Relaxed structures: TaC on BeTe(110)

The contact is strained to fit the semiconductor's face, in one or more orientations, and the learned potential PET-MAD chose the terminations. DFT then relaxed each cell, with the semiconductor's middle held.

A periodic cell with two interfaces (Be50C50Ta60Te56), relaxed in r2SCAN:
216
Lattice="0 5.6602 0 -16.0094 0 0 6.7414 0.8346 43.2713" pbc="T T T"
Be -14.008 2.83 0
Be -10.006 2.83 0
Be -6.003 2.83 0
Be -2.001 2.83 0
Te -12.007 4.245 0
Te -8.005 4.245 0
Te -4.002 4.245 0
Te 0 4.245 0
Te -14.008 1.415 2.001
Te -10.006 1.415 2.001
Te -6.003 1.415 2.001
Te -2.001 1.415 2.001
Be -12.007 5.66 2.001
Be -8.005 5.66 2.001
Be -4.002 5.66 2.001
Be 0 5.66 2.001
Be -14.008 2.83 4.002
Be -10.006 2.83 4.002
Be -6.003 2.83 4.002
Be -2.001 2.83 4.002
Te -12.007 4.245 4.002
Te -8.005 4.245 4.002
Te -4.002 4.245 4.002
Te 0 4.245 4.002
Te -14.008 1.415 6.004
Te -10.006 1.415 6.004
Te -6.003 1.415 6.004
Te -2.001 1.415 6.004
Be -12.007 5.66 6.004
Be -8.005 5.66 6.004
Be -4.002 5.66 6.004
Be 0 5.66 6.004
Be -9.993 2.784 8.038
Be -6.005 2.775 8.038
Be -2.016 2.784 8.038
Be -14.01 2.91 7.967
Te -8.003 4.203 7.99
Te -4.006 4.202 7.989
Te -11.99 4.252 8.007
Te -0.02 4.253 8.007
Be -8.008 0.188 9.725
Be -4.002 5.847 9.726
Be -11.974 0.19 9.816
Be -0.037 0.19 9.818
Te -14.01 1.541 10.005
Te -6.005 1.432 10.07
Te -9.991 1.488 10.102
Te -2.021 1.489 10.101
Te -7.83 4.066 12.193
Te -4.181 4.069 12.194
Te -12.165 4.769 12.179
Te 0.143 4.77 12.179
Be -14.015 2.316 12.346
Ta 1.995 5.857 14.232
Ta -9.237 3.024 14.345
Ta -2.784 3.021 14.349
Ta -6.01 3.112 14.26
Ta -10.837 5.907 14.346
Ta -7.613 5.886 14.348
Ta -12.4 3.005 14.356
Ta 0.379 3.002 14.354
Ta -4.404 5.884 14.351
Ta -1.183 5.901 14.351
C -6.011 1.178 15.417
C 1.994 3.957 15.432
C -12.402 1.116 15.477
C -2.816 1.149 15.464
C 0.383 1.112 15.476
C -9.201 1.152 15.456
C -10.809 4.015 15.466
C -7.62 4.016 15.482
C -4.4 4.016 15.483
C -1.209 4.008 15.471
Ta 1.995 2.046 16.7
Ta -7.596 2.104 16.718
Ta -4.425 2.107 16.711
Ta -12.425 4.915 16.741
Ta 0.409 4.908 16.737
Ta -9.229 4.96 16.726
Ta -6.007 4.97 16.745
Ta -2.787 4.959 16.735
Ta -10.79 2.117 16.757
Ta -1.227 2.107 16.759
C -12.421 3.024 18.037
C -9.21 3.047 18.037
C -2.808 3.041 18.04
C 0.404 3.022 18.04
C -6.011 3.057 18.022
C -10.819 5.869 18.032
C -7.611 5.879 18.033
C -4.41 5.874 18.03
C -1.203 5.865 18.036
C 1.997 5.857 18.022
Ta -12.409 1.126 19.331
Ta -9.203 1.127 19.344
Ta -2.838 1.133 19.341
Ta 0.392 1.119 19.331
Ta -6.003 1.167 19.342
Ta -7.617 3.976 19.313
Ta -4.4 3.968 19.335
Ta -1.201 3.958 19.35
Ta 1.994 3.953 19.349
Ta -10.821 3.962 19.35
C -10.806 2.09 20.586
C -7.617 2.095 20.581
C -4.402 2.094 20.58
C -1.208 2.083 20.59
C 1.995 2.074 20.584
C -12.415 4.91 20.575
C -9.21 4.933 20.58
C -6.015 4.925 20.566
C -2.8 4.916 20.579
C 0.393 4.908 20.576
Ta -12.412 3.037 21.826
Ta -5.998 3.034 21.8
Ta -2.823 3.04 21.823
Ta -9.21 3.071 21.824
Ta -10.826 5.877 21.824
Ta -7.606 5.878 21.828
Ta -4.403 5.888 21.81
Ta -1.196 5.857 21.814
Ta 1.99 5.86 21.813
Ta 0.41 3.047 21.851
C -9.211 1.142 23.134
C -2.806 1.13 23.13
C 0.392 1.122 23.133
C 3.604 1.134 23.132
C -6.014 1.152 23.118
C -10.809 3.979 23.123
C -7.617 3.975 23.115
C -4.405 3.976 23.115
C -1.203 3.951 23.13
C 1.99 3.958 23.136
Ta -1.211 2.037 24.433
Ta 2.012 2.03 24.439
Ta -10.786 2.082 24.43
Ta -7.618 2.105 24.419
Ta -4.419 2.06 24.422
Ta -6.016 4.889 24.394
Ta -2.783 4.9 24.437
Ta 3.579 4.885 24.385
Ta -9.209 4.927 24.47
Ta 0.38 4.895 24.452
C -4.402 5.867 25.635
C -9.205 3.021 25.744
C -6.015 3.048 25.689
C -2.804 2.971 25.684
C 0.395 2.978 25.691
C 3.618 2.98 25.713
C 1.966 5.844 25.707
C -10.816 5.89 25.678
C -7.592 5.875 25.685
C -1.219 5.842 25.755
Ta 3.616 1.034 26.815
Ta -6.008 1.11 26.783
Ta -2.842 1.116 26.847
Ta 0.386 1.121 26.831
Ta -10.822 3.984 26.814
Ta -7.585 3.964 26.84
Ta -4.416 4.031 26.79
Ta 2.03 3.972 26.808
Ta -9.19 1.155 26.887
Ta -1.23 3.918 26.891
Be -5.426 5.427 28.826
Te -11.066 2.127 28.951
Te -7.422 2.092 28.999
Te -3.047 2.952 28.97
Te 0.593 2.975 28.962
Te -5.291 5.021 31.205
Te -9.29 5.107 31.198
Te 2.753 5.188 31.182
Te -1.246 5.3 31.24
Be -3.131 3.848 31.4
Be -7.362 3.773 31.515
Be 0.719 3.938 31.475
Be 4.706 3.936 31.666
Be 2.718 0.813 33.244
Be -5.256 0.873 33.234
Te -3.249 2.265 33.241
Be -9.285 0.762 33.252
Be -1.242 0.852 33.297
Te -7.29 2.195 33.285
Te 4.734 2.201 33.294
Te 0.743 2.277 33.256
Te -5.265 5.087 35.234
Be -7.269 3.665 35.275
Be -3.262 3.674 35.264
Be 0.743 3.671 35.269
Be 4.728 3.656 35.279
Te -9.274 5.061 35.284
Te -1.262 5.086 35.283
Te 2.737 5.085 35.275
Be -9.268 0.835 37.268
Be -5.266 0.835 37.268
Be -1.263 0.835 37.268
Be 2.739 0.835 37.268
Te -7.267 2.25 37.268
Te -3.265 2.25 37.268
Te 0.738 2.25 37.268
Te 4.74 2.25 37.268
Be -7.267 3.665 39.269
Be -3.265 3.665 39.269
Be 0.738 3.665 39.269
Be 4.74 3.665 39.269
Te -9.268 5.08 39.269
Te -5.266 5.08 39.269
Te -1.263 5.08 39.269
Te 2.739 5.08 39.269
Be -9.268 0.835 41.27
Be -5.266 0.835 41.27
Be -1.263 0.835 41.27
Be 2.739 0.835 41.27
Te -7.267 2.25 41.27
Te -3.265 2.25 41.27
Te 0.738 2.25 41.27
Te 4.74 2.25 41.27

A periodic cell with two interfaces (Be51C55Ta66Te59), relaxed in r2SCAN:
231
Lattice="8.0047 0 0 0 11.3204 0 3.3122 1.3824 46.3526" pbc="T T T"
Be 2.001 2.83 0
Be 6.003 2.83 0
Te 0 4.245 0
Te 4.002 4.245 0
Be 2.001 8.49 0
Be 6.003 8.49 0
Te 0 9.905 0
Te 4.002 9.905 0
Te 2.001 1.415 2.001
Te 6.004 1.415 2.001
Be 4.002 5.66 2.001
Be 8.005 5.66 2.001
Te 2.001 7.075 2.001
Te 6.004 7.075 2.001
Be 4.002 11.32 2.001
Be 8.005 11.32 2.001
Be 2.001 2.83 4.002
Be 6.003 2.83 4.002
Te 4.002 4.245 4.002
Te 8.005 4.245 4.002
Be 2.001 8.49 4.002
Be 6.003 8.49 4.002
Te 4.002 9.905 4.002
Te 8.005 9.905 4.002
Te 2.001 1.415 6.003
Te 6.003 1.415 6.003
Be 4.002 5.66 6.003
Be 8.005 5.66 6.003
Te 2.001 7.075 6.003
Te 6.003 7.075 6.003
Be 4.002 11.32 6.003
Be 8.005 11.32 6.003
Te 3.999 4.224 8.003
Te 8.005 4.222 8.003
Be 6.009 8.466 8.044
Te 4.001 9.879 7.99
Te 8.007 9.88 7.991
Be 1.997 2.796 8.065
Be 5.997 2.801 8.055
Be 2.005 8.46 8.052
Be 3.975 0.359 9.536
Be 7.989 0.357 9.542
Be 4.019 6.037 9.54
Be 8.022 6.036 9.537
Te 5.979 1.482 10.131
Te 2.018 7.169 10.149
Te 6.024 7.176 10.13
Te 1.979 1.491 10.156
Te 4.547 6.537 13.749
Te 7.977 10.084 13.71
Te 8.295 5.955 13.793
Te 3.702 10.273 13.801
Te 7.098 2.65 13.883
Te 3.376 3.13 13.882
Be 2.371 7.082 14.25
Be 5.993 11.17 14.239
Ta 3.149 5.107 16.014
Ta 7.47 0.997 16.091
Ta 5.31 3.051 16.096
Ta 8.193 4.096 16.089
Ta 6.079 6.22 16.1
Ta 3.833 8.242 16.058
Ta 1.715 10.281 16.076
Ta 2.411 2.045 16.174
Ta 8.944 7.209 16.206
Ta 6.782 9.272 16.16
Ta 4.558 11.295 16.222
C 5.785 1.364 17.341
C 8.679 2.381 17.325
C 3.572 3.413 17.322
C 6.504 4.45 17.28
C 1.438 5.479 17.297
C 4.338 6.498 17.288
C 2.158 8.574 17.345
C 5.05 9.588 17.343
C 7.964 10.6 17.327
C 7.212 7.541 17.354
C 2.831 11.638 17.374
Ta 9.141 0.647 18.624
Ta 6.96 2.715 18.632
Ta 1.862 3.758 18.626
Ta 4.793 4.768 18.581
Ta 7.696 5.81 18.629
Ta 2.62 6.831 18.633
Ta 5.525 7.874 18.622
Ta 8.422 8.884 18.634
Ta 4.06 1.7 18.655
Ta 3.33 9.917 18.651
Ta 6.241 10.956 18.659
C 8.16 4.09 19.95
C 3.075 5.111 19.942
C 5.98 6.142 19.944
C 7.431 1.008 19.968
C 2.338 2.035 19.959
C 5.253 3.067 19.956
C 8.901 7.166 19.964
C 3.798 8.196 19.959
C 6.706 9.23 19.97
C 1.611 10.264 19.968
C 4.52 11.29 19.976
Ta 5.716 1.339 21.329
Ta 8.633 2.371 21.308
Ta 3.555 3.412 21.309
Ta 6.452 4.419 21.309
Ta 9.357 5.445 21.314
Ta 4.272 6.475 21.312
Ta 7.182 7.509 21.308
Ta 2.09 8.54 21.318
Ta 4.989 9.57 21.321
Ta 7.895 10.596 21.311
Ta 2.809 11.634 21.328
C 3.997 1.678 22.596
C 6.914 2.7 22.595
C 1.818 3.73 22.592
C 4.735 4.756 22.592
C 7.643 5.791 22.587
C 2.549 6.816 22.584
C 5.46 7.844 22.59
C 8.367 8.88 22.59
C 3.271 9.903 22.586
C 6.189 10.938 22.595
C 9.09 11.96 22.59
Ta 7.376 0.979 23.869
Ta 2.282 2.016 23.86
Ta 5.184 3.04 23.867
Ta 8.099 4.072 23.869
Ta 3.006 5.093 23.863
Ta 5.918 6.114 23.851
Ta 8.833 7.155 23.859
Ta 3.735 8.184 23.858
Ta 6.645 9.216 23.871
Ta 9.565 10.24 23.867
Ta 4.463 11.258 23.864
C 5.665 1.327 25.226
C 8.574 2.351 25.227
C 3.477 3.374 25.217
C 6.388 4.397 25.224
C 9.299 5.421 25.209
C 4.207 6.458 25.214
C 7.117 7.489 25.214
C 2.023 8.519 25.213
C 4.942 9.552 25.223
C 7.848 10.581 25.215
C 2.744 11.609 25.22
Ta 7.585 5.777 26.545
Ta 2.482 6.786 26.537
Ta 5.397 7.828 26.543
Ta 8.316 8.869 26.539
Ta 3.22 9.882 26.544
Ta 3.941 1.657 26.557
Ta 6.873 2.686 26.568
Ta 9.77 3.71 26.558
Ta 4.673 4.734 26.559
Ta 6.12 10.926 26.559
Ta 9.042 11.95 26.554
C 5.855 6.113 27.832
C 8.774 7.148 27.833
C 3.68 8.152 27.845
C 6.574 9.178 27.848
C 9.5 10.216 27.85
C 7.313 0.963 27.87
C 2.233 1.999 27.887
C 5.14 3 27.858
C 8.047 4.061 27.885
C 2.961 5.086 27.859
C 4.44 11.251 27.861
Ta 9.229 5.42 29.046
Ta 4.152 6.461 29.047
Ta 7.067 7.433 29.047
Ta 9.976 8.476 29.037
Ta 2.705 11.567 28.988
Ta 5.596 1.334 29.061
Ta 8.539 2.31 29.098
Ta 3.417 3.403 29.093
Ta 6.307 4.415 29.073
Ta 4.885 9.521 29.103
Ta 7.787 10.56 29.057
Be 7.474 5.823 31.021
Te 9.167 11.741 31.211
Te 5.317 2.98 31.318
Te 9.557 3.889 31.323
Te 3.45 8.035 31.295
Te 6.743 9.078 31.262
Te 7.286 5.668 34.051
Te 3.316 11.397 34.25
Te 3.294 5.692 34.262
Te 7.279 11.412 34.339
Be 5.285 4.471 34.649
Be 9.299 4.496 34.677
Be 9.309 10.282 34.849
Be 5.291 10.251 34.855
Be 7.305 7.024 36.221
Be 3.306 1.38 36.308
Be 3.303 7.002 36.312
Te 5.304 8.416 36.346
Te 9.306 8.428 36.332
Be 7.297 1.393 36.367
Te 5.304 2.808 36.36
Te 9.301 2.8 36.358
Te 7.311 5.636 38.298
Te 3.31 11.292 38.338
Be 5.305 4.225 38.358
Be 9.313 4.22 38.357
Te 3.305 5.635 38.354
Be 5.315 9.866 38.358
Be 9.308 9.865 38.357
Te 7.312 11.291 38.363
Be 3.312 1.382 40.349
Be 7.315 1.382 40.349
Te 5.313 2.797 40.349
Te 9.316 2.797 40.349
Be 3.312 7.043 40.349
Be 7.315 7.043 40.349
Te 5.313 8.458 40.349
Te 9.316 8.458 40.349
Be 5.313 4.213 42.35
Be 9.316 4.213 42.35
Te 3.312 5.628 42.35
Te 7.315 5.628 42.35
Be 5.313 9.873 42.35
Be 9.316 9.873 42.35
Te 3.312 11.288 42.35
Te 7.315 11.288 42.35
Be 3.312 1.382 44.351
Be 7.315 1.382 44.351
Te 5.313 2.797 44.351
Te 9.316 2.797 44.351
Be 3.312 7.043 44.351
Be 7.315 7.043 44.351
Te 5.313 8.458 44.351
Te 9.316 8.458 44.351

A periodic cell with two interfaces (Be50C50Ta54Te52), relaxed in r2SCAN:
206
Lattice="8.0047 5.6602 0 -8.0047 5.6602 0 -4.3238 -0.4146 40.3113" pbc="T T T"
Be -2.001 2.83 0
Be 2.001 2.83 0
Te -4.002 4.245 0
Te 0 4.245 0
Te 4.002 4.245 0
Be -2.001 8.49 0
Be 2.001 8.49 0
Te 0 9.905 0
Te -2.001 1.415 2.001
Be -8.005 5.66 2.001
Be -4.002 5.66 2.001
Be 0 5.66 2.001
Be 4.002 5.66 2.001
Te -6.004 7.075 2.001
Te -2.001 7.075 2.001
Te 2.001 7.075 2.001
Be -2.001 2.83 4.002
Be 2.001 2.83 4.002
Te -4.002 4.245 4.002
Te 0 4.245 4.002
Te 4.002 4.245 4.002
Be -2.001 8.49 4.002
Be 2.001 8.49 4.002
Te 0 9.905 4.002
Te -2.001 1.415 6.003
Be -8.005 5.66 6.003
Be -4.002 5.66 6.003
Be 0 5.66 6.003
Be 4.002 5.66 6.003
Te -6.004 7.075 6.003
Te -2.001 7.075 6.003
Te 2.001 7.075 6.003
Te 0.057 4.237 7.938
Be -1.954 2.836 8.01
Be 2.019 2.763 8.036
Te -3.98 4.193 7.987
Te 3.998 4.248 7.95
Be -2.012 8.462 8.029
Be 1.999 8.5 8.02
Te -0.023 9.882 8.027
Be 4.059 5.799 9.838
Be -4.018 5.611 9.907
Be 0.104 5.713 9.868
Be -8.01 5.666 9.97
Te -1.958 6.928 10.038
Te -1.987 1.487 10.093
Te -5.975 6.969 10.054
Te 2.041 7.172 10.14
Te 0.23 3.942 11.479
Te 4.244 4.071 11.454
Te -0.329 9.948 12.177
Be -1.602 2.745 12.34
Te -4.214 4.624 12.287
Be -2.167 7.959 12.279
Be 2.358 3.255 12.419
Be 2.12 8.31 12.39
C -2.464 7.329 13.944
C -1.638 2.821 14.1
C 1.96 7.885 14.056
C 2.775 3.457 14.184
C 4.581 6.012 14.166
C -6.984 6.657 14.17
Ta -1.181 0.697 14.296
Ta -3.814 2.406 14.308
Ta 0.566 3.168 14.339
Ta -6.484 4.506 14.328
Ta -1.963 5.052 14.263
C 0.138 5.44 14.267
Ta -4.784 6.969 14.299
Ta -0.23 7.526 14.299
Ta -3.117 9.551 14.284
Ta 2.351 5.686 14.369
Ta -2.529 7.287 16.333
C -1.186 0.669 16.386
C -3.846 2.54 16.394
Ta -1.641 2.865 16.419
C 0.585 3.174 16.448
Ta 2.811 3.466 16.448
C -6.521 4.449 16.415
Ta -4.25 4.765 16.442
C -2.063 5.08 16.366
C 2.364 5.711 16.418
Ta -6.986 6.595 16.43
C -4.753 6.957 16.376
C -0.288 7.591 16.367
Ta 1.946 7.97 16.395
C -2.993 9.465 16.411
Ta -0.784 9.767 16.448
Ta 0.117 5.42 16.492
Ta 4.623 6.003 16.466
Ta -1.181 0.666 18.602
Ta -3.872 2.545 18.597
C -1.637 2.868 18.645
Ta 0.592 3.186 18.632
Ta -6.52 4.443 18.589
C -4.302 4.755 18.617
Ta -2.083 5.059 18.578
Ta 2.367 5.682 18.604
Ta -4.752 6.968 18.595
C -2.524 7.271 18.62
Ta -0.303 7.593 18.586
C 1.918 7.901 18.639
Ta -2.972 9.48 18.589
C -0.741 9.791 18.628
C 2.814 3.49 18.671
C 0.142 5.384 18.672
C 4.59 6.013 18.668
C -6.973 6.645 18.663
C -1.19 0.664 20.84
C -6.532 4.442 20.838
C -2.09 5.075 20.825
C -4.744 6.956 20.831
C -0.306 7.589 20.813
C -2.964 9.47 20.843
C -3.863 2.554 20.852
Ta -1.64 2.878 20.899
C 0.587 3.183 20.872
Ta 2.822 3.505 20.915
Ta -4.308 4.752 20.888
Ta 0.138 5.381 20.884
C 2.368 5.697 20.853
Ta 4.601 6.009 20.899
Ta -6.975 6.647 20.904
Ta -2.525 7.26 20.88
Ta 1.914 7.89 20.89
Ta -0.743 9.792 20.871
Ta -3.893 2.523 23.022
Ta 0.617 3.195 23.041
Ta -4.776 6.995 23.043
Ta -0.278 7.579 23.004
Ta -1.203 0.704 23.08
C -1.645 2.865 23.083
Ta -6.493 4.444 23.072
C -4.308 4.772 23.084
Ta -2.105 5.021 23.052
C 0.129 5.386 23.1
Ta 2.374 5.677 23.095
C 4.588 6.014 23.125
C -6.974 6.639 23.114
C -2.518 7.272 23.082
C 1.91 7.89 23.074
C -5.186 9.164 23.137
Ta -2.985 9.508 23.074
C -0.746 9.801 23.072
Ta -2.481 7.228 25.143
Ta -1.681 2.862 25.155
Ta -8.716 4.161 25.201
Ta -4.31 4.896 25.196
Ta 0.079 5.42 25.193
Ta -6.961 6.621 25.204
Ta 1.818 7.823 25.172
Ta -3.414 0.323 25.256
C -6.525 4.493 25.311
C -2.121 5.084 25.342
C 2.325 5.719 25.335
C -9.188 6.343 25.341
C -0.283 7.542 25.278
Ta -5.128 9.179 25.297
C -2.925 9.481 25.321
C -4.717 6.968 25.36
Te 0.469 3.175 27.032
Be -6.409 4.121 26.974
Be -2.443 9.631 27.071
Te -4.194 2.787 27.197
Te -4.348 10.028 28.146
Te -8.344 3.869 28.298
Te -2.305 1.154 30.231
Te -6.295 6.732 30.191
Te -2.334 6.688 30.182
Te 1.656 6.769 30.254
Be -8.344 5.427 30.372
Be 3.696 5.476 30.46
Be -4.329 5.59 30.809
Be -0.324 5.612 30.81
Be -6.368 2.422 32.29
Be -2.312 2.394 32.286
Te -4.33 3.792 32.343
Te -0.304 3.797 32.332
Te -8.344 3.856 32.284
Be -6.288 8.055 32.254
Be -2.321 8.073 32.251
Te -4.311 9.501 32.284
Te -2.323 1 34.308
Be -8.326 5.246 34.308
Be -4.324 5.246 34.308
Be -0.321 5.246 34.308
Be 3.681 5.246 34.308
Te -6.325 6.661 34.308
Te -2.323 6.661 34.308
Te 1.68 6.661 34.308
Be -6.325 2.416 36.309
Be -2.323 2.416 36.309
Te -8.326 3.831 36.309
Te -4.324 3.831 36.309
Te -0.321 3.831 36.309
Be -6.325 8.076 36.309
Be -2.323 8.076 36.309
Te -4.324 9.491 36.309
Te -2.323 1 38.31
Be -8.326 5.246 38.31
Be -4.324 5.246 38.31
Be -0.321 5.246 38.31
Be 3.681 5.246 38.31
Te -6.325 6.661 38.31
Te -2.323 6.661 38.31
Te 1.68 6.661 38.31

A periodic cell with two interfaces (Be49C47Ta54Te52), relaxed in r2SCAN:
202
Lattice="4.0024 5.6602 0 -12.0071 5.6602 0 0.641 -2.9384 40.2552" pbc="T T T"
Be -6.003 2.83 0
Be -2.001 2.83 0
Be 2.001 2.83 0
Te -8.005 4.245 0
Te -4.002 4.245 0
Te 0 4.245 0
Be -6.003 8.49 0
Te -8.005 9.905 0
Be 0 0 2.001
Te -2.001 1.415 2.001
Be -8.005 5.66 2.001
Be -4.002 5.66 2.001
Be 0 5.66 2.001
Te -10.006 7.075 2.001
Te -6.003 7.075 2.001
Te -2.001 7.075 2.001
Be -6.003 2.83 4.002
Be -2.001 2.83 4.002
Be 2.001 2.83 4.002
Te -8.005 4.245 4.002
Te -4.002 4.245 4.002
Te 0 4.245 4.002
Be -6.003 8.49 4.002
Te -8.005 9.905 4.002
Be 0 0 6.003
Te -2.001 1.415 6.003
Be -8.005 5.66 6.003
Be -4.002 5.66 6.003
Be 0 5.66 6.003
Te -10.006 7.075 6.003
Te -6.003 7.075 6.003
Te -2.001 7.075 6.003
Be -2.03 2.815 8.043
Be 1.995 2.812 8.036
Te -8.001 4.218 7.999
Te -4.008 4.247 8.01
Te -0.009 4.218 7.994
Te -8.004 9.876 7.984
Be -5.988 2.8 8.053
Be -5.998 8.456 8.053
Be 0.008 0.352 9.525
Be -0.028 6.019 9.542
Be -7.987 6.016 9.555
Be -4.023 5.83 9.881
Te -2.004 1.458 10.109
Te -9.998 7.154 10.102
Te -6.024 7.199 10.138
Te -2.011 7.159 10.12
Te -4.042 4.502 12.061
Te 0.133 3.413 13.002
Te -8.337 4.585 12.99
Te 0.084 -0.313 13.379
Be -2.282 3.679 13.373
Be -5.962 4.26 13.385
C -3.043 0.491 15.014
C -2.582 3.547 15.048
C -2.159 6.708 14.993
C -5.299 7.281 14.992
C -8.37 7.921 14.991
Ta -1.329 1.68 15.081
Ta -7.437 2.761 15.149
Ta 2.214 4.123 15.138
C -5.731 4.158 15.064
Ta -3.962 5.45 15.105
Ta -10.072 6.694 15.138
Ta -6.598 9.072 15.098
Ta -4.372 2.289 15.173
Ta -0.866 4.995 15.179
Ta -7.04 6.097 15.155
C 1.861 1.018 17.224
C -1.27 1.664 17.205
C -4.365 2.295 17.242
C 2.314 4.157 17.224
C -3.935 5.409 17.247
C -6.609 9.192 17.21
Ta 0.079 -0.199 17.293
Ta -2.969 0.325 17.277
C -7.493 2.909 17.252
Ta 0.497 2.901 17.28
Ta -2.532 3.532 17.253
Ta -5.767 4.225 17.255
Ta -8.826 4.776 17.276
C -0.824 4.844 17.27
C -7.071 6.085 17.263
Ta -2.197 6.717 17.327
Ta -5.262 7.306 17.294
Ta -8.416 7.985 17.273
Ta 1.857 1.025 19.427
Ta -1.266 1.653 19.426
Ta -7.508 2.93 19.438
Ta 2.288 4.18 19.418
Ta -0.8 4.791 19.443
Ta -6.6 9.185 19.431
C 0.08 -0.241 19.46
C -3.056 0.421 19.485
Ta -4.403 2.331 19.457
C 0.523 2.91 19.459
C -2.603 3.554 19.486
C -5.712 4.168 19.506
C -8.835 4.805 19.471
Ta -3.946 5.452 19.457
Ta -7.011 6.009 19.452
C -2.154 6.695 19.514
C -5.272 7.32 19.503
C -8.374 7.941 19.501
C -1.257 1.647 21.647
Ta 0.06 -0.215 21.701
Ta -3.04 0.391 21.708
C 1.851 1.022 21.697
C -4.378 2.294 21.691
C -7.488 2.92 21.731
Ta 0.523 2.899 21.709
Ta -2.574 3.517 21.719
Ta -5.714 4.189 21.744
C 2.293 4.169 21.677
C -0.82 4.803 21.677
C -3.93 5.423 21.676
C -7.053 6.066 21.713
Ta -2.179 6.712 21.726
Ta -5.278 7.334 21.746
Ta -8.381 7.947 21.744
C -6.614 9.214 21.672
Ta -8.818 4.786 21.755
C 0.066 -0.227 23.922
C -3.031 0.385 23.896
Ta 1.877 1.012 23.897
Ta -1.271 1.662 23.866
Ta -4.375 2.247 23.867
C 0.512 2.908 23.889
Ta -10.582 3.487 23.886
C -2.604 3.55 23.905
C -5.692 4.179 23.937
Ta 2.268 4.169 23.89
C -8.842 4.795 23.945
Ta -0.805 4.806 23.889
Ta -3.95 5.495 23.88
Ta -7.079 6.067 23.894
C -5.267 7.327 23.93
Ta -7.475 2.936 24.006
C -2.146 6.694 23.951
C -8.404 7.968 23.963
Ta 0.033 -0.181 26.024
Ta -2.938 0.343 26.022
Ta 0.388 2.985 26.002
Ta -2.584 3.476 25.993
Ta -5.547 4.266 26.002
Ta -8.981 4.806 26.037
Ta -5.4 7.308 26.047
C -1.266 1.652 26.132
C -3.853 5.385 26.085
Ta -2.12 6.571 26.099
Ta -8.404 8.048 26.087
C -10.665 3.587 26.174
C 2.356 4.203 26.17
C -0.9 4.759 26.192
Be -7.508 2.953 26.597
Be 1.858 4.293 27.838
Te -7.155 6.039 27.821
Te -4.114 2.122 27.936
Be -0.429 4.84 27.87
Te 1.39 1.346 28.109
Te -3.702 7.163 28.449
Te -1.279 4.068 30.074
Te 2.653 4.124 30.168
Te -9.396 4.204 30.25
Be 0.705 2.641 30.298
Be -3.466 2.877 30.3
Te -5.393 4.267 30.346
Be -7.372 2.898 30.428
Be -7.312 8.617 30.657
Be -1.392 -0.084 32.24
Te -3.369 1.316 32.186
Be -1.349 5.534 32.192
Te 0.63 1.275 32.266
Be -9.398 5.518 32.265
Be -5.337 5.582 32.313
Te -7.387 6.929 32.297
Te -3.335 6.964 32.276
Te -1.36 -1.523 34.252
Be -7.364 2.722 34.252
Be -3.361 2.722 34.252
Be 0.641 2.722 34.252
Te -9.365 4.137 34.252
Te -5.362 4.137 34.252
Te -1.36 4.137 34.252
Be -7.364 8.382 34.252
Be -1.36 -0.108 36.253
Te -7.364 1.307 36.253
Te -3.361 1.307 36.253
Te 0.641 1.307 36.253
Be -9.365 5.552 36.253
Be -5.362 5.552 36.253
Be -1.36 5.552 36.253
Te -7.364 6.967 36.253
Te -1.36 -1.523 38.254
Be -7.364 2.722 38.254
Be -3.361 2.722 38.254
Be 0.641 2.722 38.254
Te -9.365 4.137 38.254
Te -5.362 4.137 38.254
Te -1.36 4.137 38.254
Be -7.364 8.382 38.254
